Relaxed structures from a DFT study of interstitial H in amorphous InGaZnO4 of low density (4.75 g/cm³)

They can include metastable forms and reference structures, such as a clean host or a free molecule. Learned potentials proposed many of the starting structures, and made any amorphous part.

A periodic cell (Ga24HIn24O96Zn24, charge +1), relaxed in HSE06:
169
Lattice="13.9141 0 0 0 13.9141 0 0 0 13.9141" pbc="T T T"
In 11.167 0.378 0.011
O 12.048 2.206 0.033
O 6.278 9.02 0.144
Zn 7.708 13.752 0.076
O 11.013 8.836 0.203
Zn 4.75 1.422 0.343
O 3.619 5.844 0.279
Zn 2.262 9.829 0.296
O 6.764 1.547 0.492
In 7.292 7.188 0.518
O 6.597 12.282 0.551
O 4.025 13.562 0.59
In 13.238 8.44 0.735
In 11.072 10.937 0.662
O 0.303 5.577 0.932
O 1.393 8.231 0.873
O 8.984 10.925 0.989
O 13.067 10.506 1.133
Zn 9.356 4.818 1.286
O 11.299 4.342 1.432
Zn 2.125 6.461 1.408
O 4.816 3.179 1.544
Ga 5.173 12.612 1.641
O 8.974 6.649 1.682
Zn 10.366 7.942 1.93
Zn 5.447 9.048 1.872
O 11.556 0.411 2.052
Zn 6.634 2.661 2.081
Zn 12.731 5.538 2.146
O 2.127 10.894 2.094
O 12.245 7.487 2.326
In 11.66 2.462 2.358
O 6.297 7.312 2.419
O 7.994 4.148 2.496
O 5.01 10.941 2.68
Ga 9.124 10.916 2.817
In 0.214 11.107 2.762
O 10.821 11.716 2.769
O 3.889 8.49 2.868
Zn 4.055 4.076 3.043
O 2.852 5.664 3.086
Zn 7.609 6.05 3.18
O 9.584 9.196 3.203
Ga 3.301 10.167 3.303
O 5.612 13.416 3.276
O 13.364 2.503 3.497
Ga 11.66 13.155 3.465
O 10.106 2.562 3.847
O 6.984 2.025 3.893
O 13.499 12.783 3.864
O 12.497 5.306 4.046
In 4.73 6.945 3.966
O 7.915 11.531 4.023
Ga 6.102 11.798 4.016
Ga 8.391 3.231 4.056
O 5.624 5.085 4.189
Zn 12.638 7.246 4.332
O 13.774 10.078 4.518
O 3.897 2.839 4.577
O 0.734 7.298 4.576
Ga 1.849 5.84 4.652
O 8.531 6.696 4.717
In 5.291 1.231 4.76
Ga 13.243 3.878 4.826
In 13.591 0.963 4.94
O 11.632 0.194 5.033
O 2.673 9.963 4.984
In 9.504 8.412 5.077
O 1.069 4.308 5.249
Ga 1.148 8.951 5.21
O 8.291 4.11 5.638
O 11.48 8.152 5.582
O 5.517 11.061 5.58
In 10.654 1.899 5.748
O 3.389 6.161 5.653
Zn 13.857 11.676 5.667
Zn 2.22 2.843 5.844
O 5.795 7.482 5.847
O 4.302 13.703 5.796
O 1.418 1.142 5.853
O 12.518 2.691 6.049
In 4.695 4.352 5.957
Zn 8.332 11.468 5.992
In 7.404 6.064 6.272
O 8.202 9.497 6.298
O 1.469 12.195 6.633
In 5.998 9.355 6.73
O 5.743 2.049 6.798
O 9.824 12.314 6.831
Ga 5.322 12.549 6.776
Zn 2.551 13.787 6.789
O 9.065 1.494 6.904
O 7.111 12.815 6.863
O 1.126 8.988 7.041
In 7.536 2.962 7.147
Zn 3.972 7.233 7.131
Zn 12.052 8.899 7.17
O 3.355 3.488 7.304
In 2.669 10.626 7.256
O 12.694 11.068 7.286
O 6.155 4.817 7.413
O 4.061 9.113 7.48
O 8.595 6.788 7.888
H 13.421 11.159 7.924
O 4.127 11.97 8.024
In 8.652 13.677 7.979
Ga 4.382 2.219 8.125
Zn 8.56 8.753 8.199
O 10.39 9.396 8.4
In 10.894 11.526 8.368
O 3.439 0.719 8.495
O 8.617 3.722 8.714
O 6.812 9.503 8.679
Ga 0.745 8.935 8.826
O 4.175 6.615 8.911
O 12.882 8.519 8.886
Ga 8.639 5.512 9.193
O 1.478 10.61 9.202
O 7.761 0.765 9.595
O 5.216 2.979 9.627
In 5.285 5.116 9.646
O 9.819 12.834 9.569
O 6.118 12.23 9.776
In 4.189 13.213 9.77
Zn 3.674 8.093 9.949
Ga 11.501 9.145 9.938
Ga 5.888 10.417 9.96
Zn 8.14 2.551 10.078
O 1.632 7.956 10.058
O 7.151 5.708 10.281
O 4.099 9.964 10.33
O 11.605 10.913 10.327
O 9.772 5.29 10.64
Ga 2.41 10.697 10.791
Ga 7.056 13.449 10.783
O 5.45 0.418 11.212
O 10.963 7.951 11.17
Ga 5.476 2.268 11.33
Zn 11.317 6.086 11.31
O 2.983 12.405 11.261
In 10.071 11.966 11.421
O 4.533 5.085 11.631
O 7.245 2.965 11.703
O 6.341 10.106 11.726
Ga 1.097 8.085 11.819
O 3.955 7.945 12.016
In 8.149 5.291 12.059
O 8.081 12.691 12.099
O 1.571 6.256 12.163
O 1.566 9.823 12.21
O 9.301 10.186 12.225
Ga 3.4 6.254 12.424
O 12.373 4.985 12.477
Ga 9.941 8.524 12.604
Ga 4.932 9.354 12.635
O 13.393 7.638 12.679
O 4.431 2.568 12.764
O 8.652 7.26 12.819
Zn 3.678 12.435 13.02
Ga 0.013 5.854 13.094
O 11.237 12.433 13.125
Zn 8.209 2.446 13.338
O 9.5 4.026 13.336
In 7.564 10.807 13.292
Ga 11.368 3.819 13.509
O 3.947 10.58 13.607
O 9.258 0.888 13.657
In 4.981 4.356 13.68
O 6.846 5.283 13.704

A periodic cell (Ga24HIn24O96Zn24, charge -1), relaxed in r2SCAN:
169
Lattice="13.9141 0 0 0 13.9141 0 0 0 13.9141" pbc="T T T"
O 6.286 9.015 0.113
Zn 7.723 13.769 0.098
O 11.037 8.832 0.243
O 3.612 5.878 0.263
Zn 2.291 9.835 0.317
Zn 4.758 1.412 0.352
O 6.74 1.559 0.504
In 7.341 7.211 0.528
In 11.064 10.961 0.633
O 6.632 12.296 0.604
O 4.043 13.554 0.626
In 13.249 8.466 0.787
O 0.338 5.577 0.898
O 1.414 8.257 0.936
O 8.953 10.764 1.023
Zn 9.414 4.79 1.25
O 13.069 10.522 1.188
O 11.361 4.158 1.318
Zn 2.143 6.497 1.412
O 4.827 3.201 1.552
O 9.033 6.613 1.692
Ga 5.188 12.585 1.679
Zn 5.451 9.043 1.822
O 11.464 0.617 1.879
Zn 10.393 7.946 1.966
Zn 6.655 2.689 2.077
Zn 12.765 5.453 2.087
O 2.183 10.904 2.113
O 12.256 7.391 2.33
O 6.332 7.315 2.423
O 8.064 4.125 2.514
In 11.552 2.529 2.618
O 10.773 11.818 2.643
O 3.879 8.437 2.75
O 5.053 10.897 2.699
Ga 9.145 10.892 2.84
In 0.26 11.187 2.806
Zn 4.058 4.076 3.049
O 2.836 5.648 3.079
Zn 7.634 6.027 3.162
Ga 11.69 13.26 3.215
O 9.705 9.207 3.276
Ga 3.323 10.104 3.301
O 5.632 13.381 3.32
O 13.543 13.047 3.398
O 13.407 2.452 3.495
O 6.969 2.031 3.886
In 4.716 6.945 3.942
O 12.466 5.158 3.977
O 10.065 2.562 4.061
Ga 8.358 3.237 4.133
O 7.958 11.497 4.08
Ga 6.146 11.753 4.057
O 5.613 5.071 4.183
Zn 12.585 7.114 4.344
O 3.878 2.818 4.563
O 0.68 7.25 4.592
O 13.862 10.15 4.551
Ga 1.83 5.817 4.652
O 8.491 6.695 4.71
In 13.655 0.798 4.847
In 5.292 1.205 4.757
O 11.637 0.155 4.864
Ga 13.256 3.78 4.855
O 2.798 9.728 4.99
In 9.519 8.376 5.145
Ga 1.144 8.914 5.2
O 1.064 4.284 5.27
O 11.463 7.953 5.63
O 5.439 11.033 5.583
O 8.167 4.136 5.685
O 3.371 6.137 5.652
O 1.444 1.1 5.829
Zn 2.207 2.806 5.831
O 5.739 7.484 5.832
O 4.307 13.702 5.832
In 10.704 1.7 5.896
In 4.682 4.316 5.966
O 12.553 2.58 6.067
Zn 8.495 11.448 6.068
Zn 13.873 11.36 6.187
In 7.339 6.069 6.269
O 8.17 9.498 6.297
O 1.625 12.138 6.434
In 6.008 9.353 6.733
O 5.707 2.079 6.791
Ga 5.339 12.533 6.785
O 7.121 12.78 6.83
Zn 2.558 13.773 6.796
O 9.86 12.412 6.915
O 9.017 1.48 6.96
O 1.161 9.054 7.036
Zn 3.956 7.204 7.127
In 7.515 2.951 7.223
Zn 11.865 9.005 7.156
In 2.747 10.587 7.242
O 12.44 10.82 7.167
O 3.309 3.463 7.308
O 6.09 4.826 7.471
O 4.098 9.059 7.604
O 8.509 6.794 7.867
Ga 4.35 2.205 8.133
O 4.184 11.931 8.062
In 8.605 13.634 8.057
H 12.414 13.68 8.12
Zn 8.525 8.777 8.263
O 10.305 9.229 8.417
In 11.444 12.215 8.357
O 3.417 0.694 8.5
O 6.782 9.488 8.7
O 8.619 3.748 8.762
Ga 0.634 9.112 8.806
O 4.087 6.594 8.922
O 12.856 8.512 8.92
Ga 8.629 5.56 9.194
O 1.536 10.717 9.181
O 7.633 0.828 9.593
O 5.176 2.964 9.64
In 5.269 5.126 9.637
O 9.828 13.01 9.644
Ga 11.45 9.28 9.845
O 6.169 12.267 9.776
In 4.206 13.205 9.788
Zn 3.649 8.174 9.852
O 1.621 8.119 10.017
Ga 5.905 10.456 9.962
Zn 8.116 2.576 10.113
O 7.135 5.733 10.295
O 11.634 11.038 10.258
O 4.125 10.011 10.395
O 9.787 5.388 10.627
Ga 2.408 10.728 10.798
Ga 7.059 13.487 10.834
O 11.017 8.091 11.184
O 5.417 0.407 11.282
Ga 5.44 2.266 11.348
Zn 11.321 6.239 11.29
O 2.994 12.431 11.3
In 10.085 11.977 11.366
O 4.521 5.078 11.633
O 7.199 2.988 11.726
O 6.377 10.132 11.72
Ga 1.083 8.148 11.772
O 3.971 7.955 11.965
In 8.168 5.328 12.06
O 1.563 6.307 12.11
O 1.592 9.867 12.245
O 8.069 12.73 12.153
O 9.335 10.232 12.262
Ga 3.392 6.284 12.396
O 12.333 5.122 12.472
Ga 9.984 8.567 12.617
Ga 4.932 9.374 12.581
O 13.419 7.717 12.701
O 4.395 2.569 12.79
O 8.686 7.296 12.822
Zn 3.72 12.441 13.039
O 12.091 2.165 13.054
Ga 0.006 5.92 13.071
O 11.196 12.468 13.121
Zn 8.18 2.481 13.345
Ga 11.378 3.762 13.327
O 9.489 4.053 13.304
In 7.576 10.815 13.314
O 3.987 10.586 13.629
In 11.191 0.505 13.722
O 9.228 0.96 13.73
In 4.982 4.378 13.678
O 6.864 5.296 13.724

A periodic cell (Ga24HIn24O96Zn24, charge -1), relaxed in HSE06:
169
Lattice="13.9141 0 0 0 13.9141 0 0 0 13.9141" pbc="T T T"
O 6.296 9.009 0.126
Zn 7.722 13.768 0.098
O 11.03 8.863 0.237
O 3.589 5.849 0.255
Zn 2.276 9.82 0.322
Zn 4.752 1.423 0.352
O 6.741 1.559 0.507
In 7.336 7.201 0.519
In 11.077 10.977 0.633
O 6.627 12.289 0.599
O 4.049 13.553 0.629
In 13.247 8.473 0.795
O 0.324 5.543 0.887
O 1.399 8.242 0.951
O 8.967 10.814 1.008
Zn 9.42 4.785 1.242
O 13.069 10.519 1.206
O 11.361 4.132 1.307
Zn 2.117 6.46 1.409
O 4.826 3.215 1.546
O 9.038 6.614 1.67
Ga 5.197 12.596 1.683
O 11.482 0.629 1.858
Zn 5.488 9.047 1.853
Zn 10.39 7.963 1.951
Zn 6.647 2.693 2.077
Zn 12.751 5.452 2.084
O 2.177 10.892 2.12
O 12.251 7.393 2.315
O 6.348 7.302 2.417
O 8.071 4.126 2.513
In 11.55 2.523 2.617
O 10.786 11.83 2.639
O 5.06 10.91 2.707
O 3.919 8.446 2.787
Ga 9.153 10.915 2.826
In 0.268 11.197 2.81
Zn 4.046 4.077 3.053
O 2.819 5.649 3.092
Zn 7.675 6.045 3.154
Ga 11.705 13.274 3.194
O 9.677 9.219 3.258
Ga 3.333 10.109 3.302
O 5.639 13.388 3.32
O 13.556 13.062 3.37
O 13.396 2.473 3.494
O 6.963 2.034 3.888
O 10.065 2.556 4.05
O 12.468 5.169 3.98
In 4.732 6.944 3.954
Ga 8.358 3.231 4.122
O 7.972 11.518 4.07
Ga 6.161 11.769 4.055
O 5.585 5.07 4.189
Zn 12.584 7.12 4.351
O 3.884 2.817 4.572
O 0.682 7.266 4.617
O 13.871 10.173 4.551
Ga 1.831 5.833 4.668
O 8.493 6.702 4.722
O 11.662 0.184 4.837
In 13.671 0.815 4.809
In 5.292 1.22 4.769
Ga 13.253 3.798 4.862
O 2.785 9.762 4.982
In 9.506 8.392 5.122
Ga 1.149 8.935 5.204
O 1.058 4.299 5.276
O 11.443 7.985 5.611
O 5.484 11.049 5.588
O 8.165 4.134 5.669
O 3.376 6.149 5.658
O 1.44 1.1 5.807
Zn 2.197 2.812 5.836
O 5.76 7.491 5.829
O 4.331 13.707 5.834
In 10.717 1.709 5.881
In 4.67 4.328 5.968
O 12.543 2.601 6.063
Zn 8.498 11.465 6.077
Zn 13.869 11.345 6.212
In 7.34 6.064 6.267
O 8.181 9.504 6.294
O 1.618 12.134 6.477
In 6.018 9.36 6.726
O 5.722 2.074 6.803
Ga 5.355 12.538 6.793
Zn 2.563 13.772 6.786
O 9.881 12.415 6.929
O 7.136 12.782 6.872
O 9.044 1.488 6.955
O 1.163 9.069 7.04
Zn 3.967 7.219 7.134
In 7.525 2.949 7.198
Zn 11.84 8.999 7.171
O 12.434 10.813 7.197
O 3.317 3.458 7.302
In 2.747 10.595 7.269
O 6.086 4.826 7.45
O 4.109 9.082 7.557
O 8.487 6.771 7.872
Ga 4.358 2.21 8.135
O 4.179 11.952 8.055
In 8.643 13.643 8.056
H 12.443 13.672 8.18
Zn 8.514 8.754 8.263
O 10.296 9.182 8.443
In 11.46 12.218 8.377
O 3.428 0.7 8.504
O 6.776 9.495 8.694
O 8.598 3.731 8.752
Ga 0.631 9.1 8.806
O 4.108 6.6 8.926
O 12.857 8.502 8.93
Ga 8.611 5.534 9.189
O 1.535 10.695 9.195
O 7.65 0.799 9.588
O 5.164 2.979 9.642
In 5.262 5.125 9.646
O 9.843 13.005 9.654
O 6.131 12.246 9.806
In 4.191 13.206 9.79
Zn 3.629 8.143 9.897
Ga 11.449 9.266 9.853
O 1.601 8.102 10.025
Ga 5.891 10.435 9.971
Zn 8.133 2.545 10.107
O 7.128 5.708 10.3
O 11.622 11.022 10.265
O 4.113 9.988 10.383
O 9.772 5.378 10.617
Ga 2.408 10.717 10.806
Ga 7.046 13.473 10.822
O 11.03 8.082 11.2
O 5.416 0.416 11.253
Ga 5.445 2.267 11.339
Zn 11.318 6.222 11.255
O 2.995 12.42 11.299
In 10.087 11.968 11.365
O 4.499 5.08 11.628
O 7.206 2.964 11.711
O 6.362 10.118 11.732
Ga 1.061 8.142 11.776
O 3.972 7.944 11.993
In 8.173 5.339 12.057
O 1.546 6.304 12.11
O 8.059 12.727 12.144
O 1.582 9.854 12.243
O 9.317 10.228 12.245
Ga 3.371 6.274 12.4
O 12.329 5.113 12.457
Ga 9.981 8.573 12.613
Ga 4.937 9.357 12.61
O 13.418 7.71 12.728
O 4.408 2.575 12.782
O 8.687 7.297 12.824
O 12.068 2.155 13.008
Ga 13.908 5.909 13.069
Zn 3.701 12.425 13.053
O 11.197 12.471 13.116
Zn 8.182 2.469 13.332
Ga 11.376 3.754 13.311
O 9.489 4.056 13.295
In 7.577 10.824 13.304
O 3.972 10.568 13.627
In 11.189 0.507 13.706
O 9.234 0.953 13.736
In 4.973 4.379 13.667
O 6.846 5.307 13.694

A periodic cell (Ga24HIn24O96Zn24, charge -1), relaxed in r2SCAN:
169
Lattice="13.9141 0 0 0 13.9141 0 0 0 13.9141" pbc="T T T"
Zn 7.753 13.76 0.033
O 6.232 8.993 0.094
O 11.058 8.737 0.217
O 3.631 5.875 0.266
Zn 2.264 9.874 0.316
Zn 4.817 1.425 0.358
O 6.813 1.559 0.521
In 7.335 7.231 0.556
In 10.986 10.88 0.576
O 6.708 12.282 0.602
O 4.103 13.566 0.599
In 13.251 8.437 0.77
O 0.385 5.564 0.876
O 1.421 8.244 0.863
O 8.879 10.447 1.023
O 12.98 10.47 1.191
O 11.401 4.194 1.331
Zn 9.436 4.824 1.284
Zn 2.167 6.513 1.411
O 4.852 3.196 1.556
O 9.026 6.644 1.723
Ga 5.242 12.598 1.653
Zn 5.402 9.069 1.801
O 11.306 0.778 1.916
Zn 10.413 7.944 1.988
Zn 6.683 2.706 2.086
Zn 12.835 5.457 2.078
O 2.061 10.897 2.112
O 12.279 7.368 2.344
O 10.564 11.924 2.443
O 8.053 4.165 2.516
O 6.333 7.386 2.452
In 11.646 2.65 2.713
O 3.833 8.456 2.733
O 4.989 10.922 2.68
Ga 9.089 10.828 2.801
In 0.118 11.214 2.804
Zn 4.086 4.114 3.04
O 2.83 5.661 3.086
Zn 7.595 6.052 3.196
Ga 11.467 13.332 3.159
O 9.872 9.256 3.338
Ga 3.239 10.117 3.276
O 13.276 13.042 3.331
O 5.657 13.391 3.298
O 7.007 2.046 3.89
O 12.567 5.062 3.946
O 13.158 2.198 4.015
In 4.705 6.999 3.952
O 7.889 11.416 4.036
Ga 6.08 11.747 4.044
O 10.097 2.73 4.076
Ga 8.365 3.285 4.134
O 5.636 5.135 4.154
Zn 12.62 7.026 4.341
O 3.955 2.869 4.564
O 0.686 7.303 4.595
O 13.845 10.268 4.629
Ga 1.818 5.847 4.66
O 8.521 6.725 4.719
O 10.773 0.004 4.797
In 5.326 1.231 4.76
O 2.783 9.75 4.987
Ga 13.232 3.765 5.09
In 13.684 0.396 5.222
In 9.599 8.37 5.161
Ga 1.102 8.988 5.232
O 1.074 4.312 5.307
H 10.523 13.216 5.481
O 3.382 6.176 5.641
O 5.498 11.028 5.619
O 8.148 4.176 5.69
O 11.539 7.903 5.664
O 1.615 1.127 5.757
Zn 2.255 2.85 5.812
O 5.767 7.495 5.843
O 4.42 13.677 5.832
In 10.781 1.918 5.886
In 4.725 4.375 5.956
Zn 8.415 11.429 5.984
Zn 13.815 11.711 6.119
In 7.386 6.112 6.299
O 8.239 9.483 6.322
O 12.264 3.133 6.491
O 1.704 12.167 6.505
O 9.926 12.373 6.722
O 5.756 2.069 6.805
In 6.033 9.339 6.762
Ga 5.404 12.519 6.828
Zn 2.655 13.812 6.779
O 9.075 1.514 6.946
O 7.2 12.738 6.894
Zn 3.911 7.227 7.14
Zn 12.128 8.936 7.108
O 1.213 8.971 7.069
In 7.546 2.965 7.221
O 3.371 3.513 7.307
In 2.764 10.591 7.253
O 12.632 10.797 7.262
O 6.124 4.867 7.478
O 4.121 9.07 7.63
O 8.598 6.824 7.902
In 8.707 13.676 7.987
Ga 4.39 2.237 8.125
O 4.247 11.91 8.096
Zn 8.595 8.787 8.253
In 11.056 11.527 8.305
O 10.381 9.413 8.42
O 3.487 0.713 8.506
O 6.842 9.507 8.706
O 8.62 3.759 8.767
Ga 0.674 9.11 8.822
O 4.087 6.603 8.927
O 12.895 8.442 8.916
Ga 8.642 5.559 9.219
O 1.554 10.718 9.196
O 9.877 12.776 9.493
O 7.849 0.785 9.647
O 5.237 2.982 9.632
In 5.29 5.144 9.624
O 6.201 12.267 9.787
In 4.251 13.221 9.794
Zn 3.654 8.176 9.869
Ga 11.522 9.146 9.914
O 1.638 8.123 10.043
Ga 5.924 10.458 9.957
Zn 8.191 2.574 10.135
O 7.143 5.783 10.294
O 4.147 10.014 10.43
O 11.668 10.902 10.362
O 9.768 5.3 10.665
Ga 2.423 10.745 10.809
Ga 7.121 13.473 10.822
O 10.94 7.95 11.142
O 5.51 0.439 11.257
Ga 5.495 2.298 11.341
Zn 11.322 6.111 11.305
O 3.019 12.453 11.293
In 10.121 11.953 11.384
O 4.557 5.083 11.633
O 7.241 3.043 11.722
O 6.397 10.086 11.706
Ga 1.129 8.148 11.807
O 3.921 7.962 11.975
In 8.134 5.307 12.077
O 1.585 6.288 12.098
O 8.116 12.624 12.097
O 1.589 9.894 12.249
O 9.411 10.198 12.303
Ga 3.408 6.268 12.396
O 12.373 5.067 12.48
Ga 9.98 8.492 12.619
Ga 4.911 9.378 12.56
O 13.428 7.699 12.669
O 4.447 2.567 12.786
O 8.645 7.276 12.823
Zn 3.727 12.449 13.036
O 12.117 2.142 13.091
Ga 0.032 5.905 13.053
O 11.178 12.466 13.143
In 7.582 10.749 13.298
O 9.218 0.907 13.42
Zn 8.214 2.507 13.359
Ga 11.399 3.737 13.368
O 9.511 4.058 13.351
O 3.984 10.599 13.626
In 4.999 4.379 13.688
In 11.166 0.511 13.769
O 6.868 5.301 13.762

A periodic cell (Ga24HIn24O96Zn24, charge -1), relaxed in HSE06:
169
Lattice="13.9141 0 0 0 13.9141 0 0 0 13.9141" pbc="T T T"
O 6.256 8.989 0.109
Zn 7.736 13.758 0.064
O 11.043 8.788 0.202
O 3.607 5.845 0.259
Zn 2.246 9.851 0.325
Zn 4.792 1.434 0.358
O 6.791 1.562 0.52
In 7.331 7.207 0.54
In 11.034 10.911 0.598
O 6.665 12.277 0.573
O 4.084 13.565 0.605
In 13.25 8.44 0.776
O 0.365 5.523 0.87
O 1.405 8.22 0.879
O 8.916 10.59 0.98
O 13.011 10.464 1.202
O 11.406 4.145 1.329
Zn 9.443 4.801 1.278
Zn 2.138 6.467 1.41
O 4.839 3.21 1.551
O 9.031 6.627 1.695
Ga 5.228 12.604 1.655
Zn 5.447 9.069 1.832
O 11.347 0.75 1.904
Zn 10.405 7.948 1.952
Zn 6.665 2.705 2.087
Zn 12.813 5.448 2.08
O 2.07 10.879 2.119
O 12.267 7.368 2.317
O 6.352 7.363 2.438
O 8.057 4.155 2.514
O 10.638 11.891 2.49
In 11.645 2.611 2.711
O 5.002 10.931 2.688
O 3.882 8.463 2.772
Ga 9.104 10.864 2.78
In 0.144 11.224 2.812
Zn 4.069 4.114 3.049
O 2.807 5.658 3.101
Zn 7.633 6.06 3.186
Ga 11.519 13.326 3.172
O 9.789 9.24 3.286
Ga 3.258 10.118 3.282
O 13.324 13.052 3.307
O 5.657 13.399 3.289
O 6.997 2.043 3.892
O 13.162 2.23 4.008
O 12.572 5.098 3.958
In 4.726 6.997 3.967
O 7.91 11.45 4.019
Ga 6.099 11.768 4.037
O 10.097 2.713 4.066
Ga 8.366 3.27 4.124
O 5.613 5.135 4.163
Zn 12.622 7.052 4.342
O 3.964 2.877 4.582
O 0.689 7.327 4.615
O 13.852 10.287 4.629
Ga 1.814 5.867 4.678
O 8.531 6.717 4.73
O 10.762 0.007 4.779
In 5.323 1.25 4.778
O 2.773 9.786 4.982
Ga 13.221 3.79 5.088
In 9.574 8.385 5.122
Ga 1.108 9.016 5.241
In 13.707 0.425 5.254
O 1.06 4.338 5.329
H 10.539 13.226 5.467
O 3.386 6.192 5.646
O 11.51 7.954 5.631
O 5.556 11.047 5.619
O 8.142 4.167 5.673
O 1.642 1.142 5.758
Zn 2.246 2.875 5.833
O 5.797 7.505 5.831
O 4.45 13.682 5.833
In 10.786 1.911 5.876
In 4.718 4.393 5.962
Zn 8.417 11.449 5.986
Zn 13.804 11.731 6.132
In 7.39 6.106 6.296
O 8.25 9.491 6.31
O 12.244 3.143 6.475
O 1.701 12.166 6.548
In 6.042 9.344 6.749
O 9.939 12.377 6.736
O 5.77 2.07 6.821
Ga 5.424 12.524 6.835
Zn 2.668 13.809 6.775
O 7.217 12.745 6.934
O 9.098 1.519 6.956
Zn 3.902 7.249 7.15
Zn 12.092 8.943 7.114
O 1.23 8.973 7.076
In 7.558 2.961 7.2
O 3.386 3.523 7.315
In 2.761 10.602 7.283
O 12.623 10.799 7.273
O 6.123 4.875 7.462
O 4.134 9.097 7.575
O 8.578 6.812 7.908
In 8.743 13.679 7.991
Ga 4.4 2.246 8.132
O 4.248 11.933 8.089
Zn 8.588 8.781 8.243
In 11.065 11.528 8.316
O 10.372 9.419 8.434
O 3.506 0.721 8.517
O 6.835 9.516 8.695
O 8.598 3.75 8.758
Ga 0.667 9.095 8.818
O 4.101 6.612 8.931
O 12.884 8.438 8.91
Ga 8.621 5.543 9.214
O 1.545 10.694 9.212
O 9.913 12.784 9.501
O 7.867 0.759 9.645
O 5.229 3.001 9.637
In 5.281 5.148 9.632
O 6.169 12.247 9.819
In 4.24 13.22 9.797
Zn 3.627 8.142 9.92
Ga 11.517 9.139 9.915
Ga 5.904 10.437 9.961
Zn 8.208 2.548 10.124
O 1.607 8.102 10.052
O 7.135 5.761 10.302
O 4.127 9.989 10.403
O 11.664 10.888 10.37
O 9.754 5.293 10.652
Ga 2.422 10.731 10.815
Ga 7.112 13.462 10.812
O 5.512 0.448 11.228
O 10.958 7.944 11.153
Ga 5.501 2.298 11.333
Zn 11.318 6.094 11.276
O 3.022 12.437 11.292
In 10.122 11.936 11.382
O 4.531 5.085 11.628
O 7.256 3.019 11.709
O 6.366 10.086 11.718
Ga 1.097 8.14 11.811
O 3.931 7.949 12.001
In 8.142 5.304 12.072
O 1.566 6.286 12.103
O 8.123 12.64 12.089
O 1.578 9.875 12.248
O 9.351 10.176 12.225
Ga 3.386 6.26 12.401
O 12.366 5.054 12.47
Ga 9.97 8.507 12.604
Ga 4.919 9.358 12.599
O 13.419 7.685 12.697
O 4.455 2.573 12.776
O 8.659 7.264 12.828
O 12.09 2.121 13.045
Ga 0.018 5.888 13.055
Zn 3.704 12.428 13.051
O 11.186 12.46 13.133
Zn 8.213 2.483 13.348
O 9.515 4.048 13.343
In 7.583 10.771 13.272
Ga 11.4 3.719 13.357
O 9.223 0.897 13.514
O 3.965 10.576 13.628
In 4.985 4.377 13.677
O 6.848 5.302 13.727
In 11.174 0.499 13.762
